Relaxed structures from a DFT study of these cases:
- an O vacancy with 2 Al in place of Hf and Zr beside it near the interface of orthorhombic Hf0.5Zr0.5O2(100) on amorphous SiO2
- an O vacancy near the interface of orthorhombic Hf0.5Zr0.5O2(100) on amorphous SiO2

They can include metastable forms and reference structures, such as a clean host or a free molecule. Learned potentials proposed many of the starting structures, and made any amorphous part.

A periodic cell (Al2Hf24O173Si37Zr24, charge +2), relaxed in HSE06:
260
Lattice="11.3069 0 0 0.0483 11.343 0 0 0 25.8547" pbc="T T T"
O 9.689 7.944 0.017
O 2.874 5.977 0.134
O 11.213 10.227 0.064
O 6.748 1.027 0.159
O 4.956 7.628 0.227
O 9.312 1.829 0.267
O 0.341 6.737 0.321
O 7.267 8.812 0.268
O 4.897 4.091 0.425
O 2.463 10.901 0.393
Zr 2.434 1.8 0.936
Zr 9.12 4.075 0.936
Hf 1.098 4.927 0.921
Hf 3.56 9.257 1.044
Zr 11.295 8.552 1.193
Zr 4.643 5.819 1.261
Zr 6.837 10.664 1.272
Hf 10.467 0.559 1.437
Hf 5.932 2.737 1.357
Hf 8.229 7.357 1.398
O 4.253 1.574 1.801
O 8.797 10.701 1.762
O 10.912 3.677 1.857
O 6.582 6.164 1.88
O 1.858 8.426 1.9
O 7.702 3.288 2.435
O 2.028 3.373 2.432
O 5.336 10.069 2.424
O 0.929 1.058 2.497
O 3.228 5.558 2.65
O 8.887 5.57 2.599
O 9.911 7.889 2.562
O 6.502 0.992 2.736
O 4.163 7.891 2.658
O 11.033 10.19 2.706
O 5.31 3.977 3.03
O 0.714 6.114 2.96
O 7.496 8.637 2.98
O 9.802 1.586 3.126
O 3.018 10.711 3.075
Zr 4.609 0.481 3.608
Zr 0.267 2.81 3.6
Zr 7.059 5.072 3.633
Zr 2.422 7.294 3.597
Zr 9.265 9.651 3.713
Hf 7.965 1.763 4.013
Hf 3.433 4.04 3.99
Hf 10.305 6.259 4.01
Hf 5.651 8.557 3.952
Hf 1.257 10.844 3.995
O 3.49 1.948 4.489
O 5.852 6.496 4.499
O 1.259 8.757 4.524
O 8.101 11.058 4.535
O 10.347 4.191 4.554
O 5.067 10.303 5.034
O 0.51 1.256 5.109
O 7.329 3.509 5.07
O 2.768 5.777 5.115
O 9.582 8.054 5.058
O 1.667 3.529 5.2
O 8.476 5.779 5.237
O 6.176 1.253 5.298
O 3.962 8.033 5.264
O 10.722 10.347 5.303
O 4.696 4.224 5.714
O 0.17 6.483 5.742
O 6.971 8.78 5.685
O 9.181 1.96 5.825
O 2.45 11.053 5.758
Zr 2.297 1.781 6.258
Zr 9.123 4.032 6.283
Zr 4.594 6.294 6.253
Zr 0.075 8.587 6.267
Zr 6.853 10.848 6.26
Hf 10.402 0.569 6.65
Hf 5.893 2.841 6.612
Hf 1.384 5.101 6.628
Hf 8.117 7.378 6.575
Hf 3.635 9.627 6.588
O 1.93 8.461 7.118
O 4.13 1.731 7.178
O 10.946 3.931 7.248
O 6.434 6.169 7.161
O 8.698 10.816 7.172
O 9.881 7.923 7.639
O 5.384 10.196 7.64
O 7.657 3.369 7.73
O 3.157 5.617 7.678
O 0.843 1.118 7.788
O 2.026 3.351 7.822
O 6.503 1.113 7.875
O 8.779 5.628 7.865
O 4.279 7.936 7.878
O 11.065 10.19 7.88
O 7.512 8.505 8.329
O 5.314 3.884 8.423
O 0.767 6.222 8.381
O 3.028 10.738 8.37
O 9.818 1.667 8.624
Zr 2.501 7.42 8.845
Zr 4.683 0.614 8.856
Zr 0.227 2.881 8.945
Zr 6.967 5.15 8.919
Zr 9.205 9.723 8.877
Hf 3.455 3.971 9.245
Hf 10.188 6.389 9.155
Hf 1.224 10.841 9.249
Hf 7.887 1.775 9.253
Hf 5.714 8.647 9.251
O 1.21 8.789 9.648
O 5.725 6.571 9.722
O 7.917 11.047 9.776
O 3.409 1.851 9.928
O 10.384 4.346 9.93
O 2.831 5.787 10.188
O 9.576 8.131 10.197
O 5.124 10.437 10.213
O 1.631 3.613 10.335
O 8.411 5.953 10.443
O 6.051 1.464 10.469
O 7.541 3.525 10.473
O 10.676 10.484 10.459
O 3.871 8.13 10.588
O 0.719 1.244 10.692
O 4.72 4.274 10.995
O 11.325 6.586 11.013
O 6.953 8.953 10.979
O 2.417 10.763 11.102
O 8.773 1.219 11.237
Al 2.495 1.187 11.327
Zr 4.476 6.352 11.444
Zr 0.067 8.637 11.363
Zr 6.579 10.993 11.439
Hf 1.283 5.148 11.496
Al 10.502 0.593 11.559
Zr 9.122 4.368 11.609
O 9.627 2.247 11.85
Hf 8.203 7.625 11.853
Hf 6.006 3.058 12.048
O 6.391 6.391 12.188
Hf 3.335 9.395 12.349
O 1.639 8.392 12.388
O 11.004 4.229 12.559
O 9.756 8.732 12.736
O 3.474 1.232 12.786
O 2.608 6.042 12.757
O 6.143 1.229 12.987
O 8.852 5.956 13.042
O 5.063 10.477 12.953
O 10.489 11.139 13.112
O 7.546 3.922 13.195
O 4.568 7.658 13.232
O 1.992 3.574 13.273
O 4.722 3.51 13.515
O 7.232 8.342 13.533
Si 4.727 0.614 13.629
Si 6.095 7.244 13.606
Si 0.504 3.923 13.935
Si 10.168 9.801 13.953
Si 7.873 5.237 14.178
O 2.75 9.938 14.19
Si 3.349 3.671 14.295
Si 2.235 6.153 14.396
O 0.766 5.404 14.548
O 0.199 9.182 14.585
O 11.176 2.69 14.669
O 6.54 6.066 14.656
O 3.314 5.132 15.014
O 2.197 7.552 15.124
Si 1.732 9.115 15.118
O 9.039 9.803 15.11
O 4.708 0.8 15.245
O 2.933 2.581 15.413
O 8.79 5.047 15.482
O 0.328 0.405 15.969
Si 11.082 1.904 16.087
Si 4.127 1.933 16.297
O 9.473 7.476 16.364
O 9.519 1.811 16.451
O 5.146 3.188 16.497
Si 9.105 9.057 16.572
Si 9.415 5.902 16.743
O 1.635 9.627 16.66
O 10.817 5.188 17.119
Si 0.436 10.607 17.141
O 0.573 2.812 17.159
O 10.334 9.804 17.331
O 7.53 3.15 17.384
O 7.687 9.182 17.382
O 3.668 1.465 17.783
Si 8.771 2.25 17.815
Si 6.054 3.621 17.768
Si 11.132 3.913 18.088
O 8.587 5.689 18.083
O 6.069 5.195 18.168
O 0.66 0.089 18.507
O 8.28 0.937 18.589
O 9.811 3.16 18.665
Si 7.005 8.965 18.868
O 5.545 2.748 19.022
Si 7.303 5.877 19.013
O 5.393 9.072 19.156
Si 4.218 1.871 19.287
O 0.751 4.336 19.308
O 7.273 7.447 19.308
O 1.309 6.896 19.677
O 7.697 10.048 19.84
O 0.59 9.371 19.945
Si 8.453 0.093 19.952
Si 0.274 10.934 19.989
O 4.624 0.537 20.073
O 10.03 11.131 20.245
O 3.279 2.693 20.337
O 7.461 5.109 20.418
Si 1.2 5.439 20.368
Si 1.531 8.241 20.549
O 3.063 8.739 20.463
Si 4.668 8.816 20.605
O 2.656 5.117 20.95
O 0.989 0.383 21.151
O 7.949 1 21.163
O 5.095 4.336 21.223
O 5.187 7.473 21.349
Si 3.577 3.898 21.415
O 0.193 5.519 21.64
Si 4.672 0.193 21.662
Si 6.593 4.642 21.696
O 5.076 9.974 21.665
O 0.972 7.973 22.055
O 7.255 3.306 22.29
O 3.265 0.432 22.367
Si 7.229 1.705 22.385
O 5.731 1.114 22.46
Si 1.691 0.614 22.567
O 6.498 5.796 22.83
Si 0.425 6.632 22.799
Si 5.465 7.04 22.881
O 3.354 3.626 23.007
O 1.374 2.081 23.176
O 4.097 6.691 23.656
O 10.386 6.726 23.685
O 6.172 8.232 23.747
O 1.256 10.88 23.694
O 8.056 1.377 23.752
O 1.605 6.256 23.825
Si 2.502 2.811 24.115
Si 2.825 6.935 24.648
O 3.312 1.716 24.975
O 2.665 8.453 25.186
Si 7.934 1.861 25.26
Si 10.193 6.403 25.27
Si 5.892 8.659 25.253
Si 1.156 11.061 25.274
O 1.869 3.545 25.481
O 10.685 4.754 25.531
O 7.453 3.36 25.655
O 5.221 10.077 25.663
O 0.603 1.18 25.815
O 8.651 5.854 25.84

A periodic cell (Al2Hf24O173Si37Zr24, charge +1, net moment 1 μB), relaxed in HSE06:
260
Lattice="11.3069 0 0 0.0483 11.343 0 0 0 25.8547" pbc="T T T"
O 9.698 7.95 0.028
O 2.886 5.981 0.143
O 11.218 10.228 0.067
O 6.755 1.035 0.168
O 4.965 7.632 0.241
O 9.32 1.838 0.263
O 0.356 6.748 0.323
O 7.277 8.819 0.272
O 4.91 4.104 0.424
O 2.467 10.906 0.389
Zr 2.434 1.805 0.952
Zr 9.13 4.084 0.951
Hf 1.109 4.942 0.95
Hf 3.57 9.276 1.071
Zr 11.306 8.559 1.205
Zr 4.654 5.823 1.281
Zr 6.848 10.67 1.282
Hf 10.471 0.569 1.442
Hf 5.934 2.749 1.366
Hf 8.237 7.364 1.411
O 4.26 1.581 1.794
O 8.805 10.711 1.762
O 10.923 3.68 1.857
O 6.594 6.173 1.887
O 1.869 8.428 1.903
O 7.708 3.294 2.44
O 2.034 3.375 2.445
O 5.341 10.063 2.418
O 0.941 1.06 2.483
O 8.897 5.577 2.604
O 9.921 7.894 2.57
O 6.5 0.995 2.745
O 3.225 5.555 2.653
O 4.168 7.89 2.672
O 11.04 10.198 2.706
O 5.317 3.995 3.025
O 0.722 6.118 2.953
O 7.506 8.649 2.981
O 3.028 10.71 3.044
O 9.81 1.597 3.116
Zr 4.612 0.48 3.613
Zr 0.279 2.814 3.613
Zr 2.433 7.293 3.616
Zr 7.07 5.082 3.653
Zr 9.279 9.658 3.726
Hf 7.972 1.778 4.022
Hf 3.448 4.045 4.01
Hf 10.317 6.266 4.022
Hf 5.663 8.56 3.965
Hf 1.269 10.849 3.991
O 3.515 1.956 4.477
O 10.368 4.206 4.546
O 5.859 6.502 4.499
O 1.275 8.761 4.521
O 8.123 11.072 4.535
O 5.082 10.311 5.024
O 0.529 1.255 5.074
O 7.336 3.525 5.077
O 2.777 5.779 5.12
O 9.595 8.06 5.064
O 1.691 3.524 5.216
O 8.494 5.789 5.24
O 6.208 1.263 5.323
O 3.974 8.041 5.28
O 10.739 10.344 5.297
O 4.717 4.231 5.719
O 0.195 6.493 5.739
O 6.99 8.792 5.676
O 2.484 11.061 5.726
O 9.195 1.982 5.787
Zr 2.322 1.777 6.273
Zr 9.154 4.041 6.301
Zr 4.592 6.299 6.274
Zr 0.092 8.596 6.274
Zr 6.871 10.858 6.273
Hf 10.396 0.593 6.636
Hf 5.92 2.851 6.643
Hf 8.133 7.395 6.585
Hf 3.651 9.648 6.604
Hf 1.379 5.091 6.654
O 1.935 8.503 7.133
O 4.17 1.734 7.168
O 10.969 3.936 7.227
O 6.438 6.215 7.154
O 8.703 10.797 7.177
O 9.901 7.937 7.65
O 5.407 10.208 7.617
O 0.847 1.111 7.691
O 3.156 5.624 7.686
O 7.688 3.394 7.75
O 6.565 1.136 7.94
O 2.043 3.33 7.856
O 8.788 5.659 7.855
O 4.266 7.951 7.894
O 11.072 10.198 7.876
O 7.532 8.539 8.335
O 5.317 3.914 8.419
O 0.772 6.243 8.375
O 3.051 10.805 8.355
O 9.821 1.653 8.489
Zr 4.752 0.631 8.874
Zr 6.972 5.182 8.922
Zr 2.495 7.429 8.865
Zr 9.257 9.728 8.872
Zr 0.262 2.801 8.986
Hf 10.195 6.39 9.169
Hf 1.238 10.869 9.231
Hf 7.975 1.868 9.349
Hf 3.469 3.98 9.279
Hf 5.727 8.642 9.257
O 5.701 6.56 9.722
O 1.21 8.798 9.665
O 8.053 11.142 9.849
O 10.388 4.338 9.878
O 3.554 1.899 9.975
O 2.819 5.804 10.205
O 9.576 8.149 10.214
O 5.137 10.426 10.153
O 0.923 1.264 10.371
O 1.642 3.64 10.36
O 7.405 3.624 10.436
O 8.445 5.935 10.433
O 10.674 10.536 10.468
O 6.159 1.448 10.577
O 3.844 8.129 10.623
O 4.679 4.28 11.036
O 0.031 6.596 11.01
O 6.877 8.861 10.983
O 2.437 10.74 11.121
O 9.335 2.049 11.15
Al 2.52 1.176 11.27
Zr 0.058 8.672 11.364
Zr 9.117 4.223 11.513
Hf 1.276 5.158 11.521
Zr 4.476 6.352 11.459
Al 9.934 0.423 11.641
Zr 6.481 10.938 11.586
Hf 8.216 7.609 11.862
O 8.419 10.995 11.962
Hf 5.967 3.044 12.076
O 6.397 6.341 12.187
Hf 3.28 9.361 12.373
O 10.976 4.11 12.506
O 1.582 8.385 12.455
O 3.378 1.24 12.814
O 2.611 6.051 12.776
O 9.805 8.684 12.783
O 8.859 5.875 12.984
O 4.964 10.471 13.015
O 6.017 1.243 13.072
O 7.574 3.823 13.195
O 10.591 11.145 13.183
O 1.963 3.576 13.286
O 4.588 7.619 13.264
O 4.681 3.53 13.551
Si 6.113 7.177 13.613
O 7.249 8.279 13.556
Si 4.608 0.619 13.677
Si 0.458 3.9 13.904
Si 10.176 9.793 13.977
Si 7.908 5.17 14.133
O 2.727 9.911 14.238
Si 3.303 3.675 14.318
Si 2.186 6.154 14.396
O 0.694 5.419 14.453
O 6.57 5.983 14.642
O 11.139 2.696 14.692
O 0.169 9.173 14.687
O 3.228 5.124 15.057
O 9.02 9.807 15.116
O 2.152 7.528 15.17
Si 1.712 9.1 15.17
O 4.594 0.77 15.299
O 2.874 2.593 15.443
O 8.83 5.019 15.449
O 0.325 0.408 15.997
Si 11.07 1.902 16.104
Si 4.053 1.931 16.33
O 9.453 7.472 16.362
O 9.506 1.8 16.474
O 5.101 3.164 16.518
Si 9.093 9.055 16.567
Si 9.406 5.893 16.715
O 1.631 9.625 16.716
O 10.812 5.203 17.132
O 0.551 2.815 17.18
Si 0.418 10.604 17.161
O 10.313 9.801 17.35
O 7.498 3.125 17.391
O 7.672 9.18 17.38
O 3.602 1.482 17.826
Si 8.753 2.248 17.828
Si 6.022 3.601 17.774
O 8.549 5.668 18.04
Si 11.112 3.924 18.098
O 6.037 5.177 18.168
O 0.624 0.1 18.525
O 8.277 0.937 18.616
O 9.783 3.178 18.671
Si 6.999 8.957 18.864
O 5.519 2.74 19.039
Si 7.284 5.862 18.991
O 5.39 9.075 19.167
Si 4.187 1.874 19.314
O 0.729 4.346 19.323
O 7.258 7.432 19.29
O 1.305 6.907 19.689
O 7.702 10.028 19.843
Si 8.444 0.079 19.97
O 0.597 9.385 19.965
Si 0.263 10.944 20.01
O 4.601 0.536 20.09
O 10.018 11.123 20.284
O 3.264 2.695 20.377
O 7.452 5.101 20.4
Si 1.192 5.448 20.378
O 3.068 8.742 20.479
Si 1.533 8.249 20.564
Si 4.672 8.821 20.619
O 2.652 5.125 20.952
O 0.979 0.407 21.161
O 7.92 0.973 21.181
O 5.087 4.347 21.233
Si 3.569 3.912 21.439
O 5.196 7.48 21.362
Si 4.661 0.196 21.678
Si 6.592 4.646 21.689
O 0.194 5.529 21.655
O 5.083 9.981 21.678
O 0.973 7.982 22.067
O 7.253 3.305 22.274
O 3.253 0.422 22.381
Si 7.216 1.707 22.396
O 5.711 1.131 22.474
Si 1.682 0.628 22.58
O 6.513 5.8 22.822
Si 0.434 6.64 22.817
Si 5.476 7.043 22.894
O 3.349 3.648 23.029
O 1.376 2.099 23.182
O 4.11 6.687 23.665
O 10.395 6.735 23.697
O 1.24 10.89 23.696
O 8.047 1.389 23.758
O 1.623 6.266 23.83
O 6.182 8.232 23.759
Si 2.501 2.823 24.136
Si 2.84 6.943 24.664
O 3.311 1.72 24.978
O 2.683 8.463 25.191
Si 7.937 1.872 25.27
Si 10.203 6.41 25.285
Si 5.897 8.663 25.268
Si 1.157 11.067 25.28
O 1.873 3.553 25.5
O 10.696 4.766 25.544
O 7.46 3.371 25.66
O 5.229 10.084 25.666
O 0.605 1.187 25.811
O 8.659 5.861 25.846

A periodic cell (Al2Hf24O173Si37Zr24, charge +1, net moment 1 μB), relaxed in HSE06:
260
Lattice="11.3069 0 0 0.0483 11.343 0 0 0 25.8547" pbc="T T T"
O 9.696 7.95 0.018
O 2.881 5.98 0.14
O 11.219 10.227 0.057
O 6.756 1.032 0.164
O 4.962 7.634 0.237
O 9.322 1.835 0.253
O 0.352 6.747 0.314
O 7.276 8.818 0.262
O 4.912 4.102 0.411
O 2.467 10.906 0.379
Zr 2.435 1.803 0.941
Zr 9.13 4.081 0.94
Hf 1.106 4.94 0.941
Hf 3.57 9.279 1.067
Zr 11.308 8.559 1.195
Zr 4.656 5.82 1.27
Zr 6.852 10.667 1.276
Hf 10.475 0.569 1.432
Hf 5.936 2.748 1.355
Hf 8.238 7.365 1.402
O 4.263 1.58 1.783
O 10.924 3.677 1.845
O 8.809 10.71 1.753
O 6.595 6.175 1.877
O 1.869 8.428 1.895
O 7.711 3.292 2.427
O 2.038 3.375 2.434
O 5.344 10.063 2.412
O 0.946 1.059 2.469
O 3.232 5.557 2.645
O 8.899 5.577 2.593
O 9.924 7.894 2.56
O 6.503 0.994 2.74
O 4.168 7.895 2.668
O 11.043 10.198 2.7
O 0.726 6.117 2.939
O 5.321 3.997 3.011
O 7.509 8.654 2.97
O 3.032 10.711 3.032
O 9.814 1.597 3.105
Zr 4.616 0.479 3.604
Zr 0.284 2.812 3.604
Zr 7.074 5.081 3.642
Zr 2.434 7.293 3.607
Zr 9.284 9.658 3.718
Hf 7.978 1.778 4.012
Hf 3.453 4.047 3.999
Hf 10.321 6.266 4.01
Hf 5.667 8.562 3.957
Hf 1.274 10.848 3.984
O 3.529 1.959 4.467
O 10.373 4.209 4.53
O 5.865 6.505 4.487
O 1.281 8.763 4.513
O 8.135 11.074 4.531
O 5.09 10.313 5.019
O 0.538 1.254 5.056
O 7.342 3.525 5.06
O 2.785 5.781 5.108
O 9.601 8.061 5.051
O 1.699 3.524 5.202
O 8.5 5.792 5.231
O 6.222 1.261 5.321
O 3.982 8.045 5.277
O 10.748 10.342 5.298
O 4.726 4.234 5.705
O 0.207 6.498 5.721
O 7.001 8.797 5.665
O 2.498 11.062 5.714
O 9.207 1.987 5.773
Zr 2.338 1.776 6.262
Zr 9.162 4.043 6.288
Zr 4.603 6.304 6.263
Zr 0.097 8.594 6.268
Zr 6.882 10.857 6.268
Hf 10.401 0.596 6.629
Hf 5.919 2.85 6.631
Hf 1.388 5.094 6.638
Hf 8.143 7.4 6.573
Hf 3.663 9.653 6.6
O 6.445 6.235 7.142
O 1.941 8.518 7.128
O 4.183 1.729 7.167
O 10.98 3.953 7.207
O 8.706 10.81 7.182
O 9.909 7.931 7.632
O 5.418 10.208 7.618
O 0.859 1.103 7.659
O 7.688 3.402 7.724
O 3.165 5.631 7.672
O 2.058 3.331 7.837
O 8.79 5.661 7.844
O 6.574 1.127 7.948
O 4.28 7.959 7.89
O 11.064 10.202 7.893
O 7.542 8.569 8.325
O 5.325 3.931 8.398
O 0.784 6.249 8.359
O 3.07 10.805 8.36
O 9.841 1.683 8.47
Zr 2.509 7.433 8.85
Zr 4.776 0.621 8.892
Zr 6.974 5.194 8.909
Zr 9.255 9.735 8.875
Zr 0.281 2.796 8.959
Hf 10.207 6.377 9.15
Hf 1.252 10.865 9.227
Hf 7.975 1.896 9.328
Hf 3.482 3.99 9.262
Hf 5.737 8.664 9.262
O 5.725 6.585 9.722
O 1.227 8.793 9.667
O 10.396 4.321 9.867
O 3.612 1.921 9.98
O 8.297 11.236 9.995
O 2.821 5.816 10.191
O 9.595 8.13 10.187
O 5.22 10.444 10.178
O 0.984 1.273 10.292
O 1.667 3.634 10.343
O 7.381 3.656 10.408
O 8.457 5.927 10.42
O 10.695 10.503 10.53
O 6.23 1.437 10.593
O 3.876 8.149 10.61
O 4.678 4.3 11.012
O 0.036 6.575 11.004
O 6.971 8.914 10.963
O 9.24 2.059 11.144
O 2.478 10.759 11.094
Al 2.542 1.195 11.241
Al 9.552 0.315 11.437
Zr 0.078 8.634 11.353
Zr 9.111 4.207 11.499
Hf 1.281 5.134 11.509
Zr 4.471 6.357 11.451
Zr 6.605 10.961 11.652
Hf 8.216 7.577 11.833
Hf 5.964 3.068 12.066
O 6.395 6.33 12.172
Hf 3.319 9.392 12.342
O 1.62 8.406 12.428
O 10.971 4.088 12.48
O 8.357 11.008 12.554
O 9.782 8.675 12.746
O 3.354 1.257 12.809
O 2.599 6.064 12.754
O 8.867 5.859 12.98
O 4.994 10.501 12.999
O 5.982 1.301 13.076
O 7.57 3.82 13.187
O 10.313 11.239 13.18
O 1.954 3.602 13.281
O 4.595 7.618 13.255
O 4.664 3.599 13.53
O 7.259 8.251 13.534
Si 6.116 7.162 13.602
Si 4.592 0.642 13.664
Si 0.441 3.909 13.888
Si 10.01 9.786 13.946
Si 7.912 5.161 14.129
O 2.729 9.953 14.198
Si 3.294 3.725 14.313
O 0.656 5.438 14.415
Si 2.142 6.186 14.363
O 0.135 9.356 14.544
O 6.569 5.97 14.633
O 11.128 2.719 14.696
O 3.187 5.176 15.053
O 2.042 7.579 15.096
Si 1.658 9.165 15.084
O 8.938 9.742 15.14
O 4.569 0.791 15.289
O 2.872 2.641 15.439
O 8.824 5.012 15.453
O 0.284 0.426 15.978
Si 11.045 1.923 16.102
Si 4.043 1.956 16.319
O 9.473 7.455 16.377
O 9.482 1.826 16.471
O 5.099 3.183 16.517
Si 9.067 9.022 16.596
O 1.571 9.633 16.646
Si 9.4 5.876 16.725
O 10.802 5.184 17.145
Si 0.382 10.616 17.135
O 0.54 2.805 17.19
O 10.283 9.809 17.337
O 7.489 3.143 17.41
O 7.655 9.134 17.412
O 3.589 1.499 17.813
Si 8.737 2.253 17.836
Si 6.01 3.615 17.782
O 8.536 5.676 18.048
Si 11.104 3.909 18.114
O 6.025 5.189 18.186
O 0.611 0.093 18.505
O 8.26 0.929 18.605
O 9.774 3.166 18.689
Si 6.984 8.937 18.897
O 5.506 2.744 19.038
Si 7.279 5.857 19.012
O 5.373 9.051 19.173
Si 4.173 1.876 19.305
O 0.726 4.33 19.334
O 7.258 7.421 19.347
O 1.284 6.897 19.682
O 0.581 9.377 19.943
O 7.677 10.033 19.855
Si 8.431 0.079 19.964
Si 0.251 10.937 19.991
O 4.589 0.534 20.075
O 10.006 11.115 20.265
O 3.252 2.696 20.372
O 7.454 5.074 20.408
Si 1.188 5.441 20.379
O 3.046 8.733 20.473
Si 1.51 8.242 20.552
Si 4.648 8.807 20.622
O 2.654 5.131 20.944
O 0.968 0.396 21.146
O 7.923 0.987 21.171
O 5.083 4.34 21.235
Si 3.562 3.911 21.433
O 5.171 7.469 21.367
Si 4.649 0.192 21.664
Si 6.587 4.635 21.698
O 0.193 5.52 21.658
O 5.059 9.974 21.671
O 0.949 7.983 22.054
O 7.24 3.297 22.295
O 3.242 0.429 22.364
Si 7.21 1.698 22.395
O 5.707 1.115 22.461
Si 1.67 0.625 22.565
O 6.51 5.799 22.821
Si 0.425 6.64 22.812
Si 5.468 7.036 22.896
O 3.336 3.648 23.021
O 1.363 2.096 23.169
O 4.108 6.676 23.673
O 10.385 6.733 23.69
O 1.237 10.887 23.684
O 8.043 1.37 23.753
O 1.617 6.275 23.823
O 6.174 8.231 23.753
Si 2.488 2.818 24.124
Si 2.834 6.944 24.663
O 3.302 1.715 24.963
O 2.681 8.464 25.186
Si 7.938 1.866 25.262
Si 10.199 6.409 25.278
Si 5.894 8.664 25.262
Si 1.158 11.065 25.269
O 1.867 3.55 25.49
O 10.694 4.766 25.533
O 7.461 3.366 25.647
O 5.228 10.085 25.66
O 0.605 1.185 25.799
O 8.657 5.86 25.839
